Relaxed crystal structures

LaPaO4 (P4/mmm), relaxed in r2SCAN:
{"group": "P4/mmm", "cell": {"a": 3.861, "c": 5.642}, "sites": [["La", "1a", 0, 0, 0], ["Pa", "1d", 0.5, 0.5, 0.5], ["O", "4i", 0, 0.5, 0.2735]]}

LiReO4 (F-43m), relaxed in r2SCAN:
{"group": "F-43m", "cell": {"a": 8.439}, "sites": [["Li", "4a", 0, 0, 0], ["Re", "4c", 0.25, 0.25, 0.25], ["O", "16e", 0.132, 0.132, 0.132]]}

HfZrO4 (I-4m2), relaxed in r2SCAN:
{"group": "I-4m2", "cell": {"a": 4.003, "c": 10.62}, "sites": [["Zr", "2a", 0, 0, 0], ["Hf", "2c", 0, 0.5, 0.25], ["O", "4e", 0, 0, 0.2032], ["O", "4f", 0, 0.5, 0.0497]]}

CsReO4 (I41/amd), relaxed in r2SCAN:
{"group": "I4_1/amd", "origin": 2, "cell": {"a": 5.911, "c": 14.748}, "sites": [["Re", "4a", 0, 0.75, 0.125], ["Cs", "4b", 0, 0.25, 0.375], ["O", "16h", 0, 0.51, 0.1921]]}

RbReO4 (I41/amd), relaxed in r2SCAN:
{"group": "I4_1/amd", "origin": 2, "cell": {"a": 8.288, "c": 7.527}, "sites": [["Rb", "4a", 0, 0.75, 0.125], ["Re", "4b", 0, 0.25, 0.375], ["O", "16h", 0, 0.0812, 0.24]]}

RbReO4 (I-42m), relaxed in r2SCAN:
{"group": "I-42m", "cell": {"a": 5.881, "c": 7.413}, "sites": [["Re", "2a", 0, 0, 0], ["Rb", "2b", 0, 0, 0.5], ["O", "8i", 0.1687, 0.1687, 0.1365]]}

KReO4 (I-42m), relaxed in r2SCAN:
{"group": "I-42m", "cell": {"a": 5.655, "c": 7.085}, "sites": [["Re", "2a", 0, 0, 0], ["K", "2b", 0, 0, 0.5], ["O", "8i", 0.1755, 0.1755, 0.1427]]}
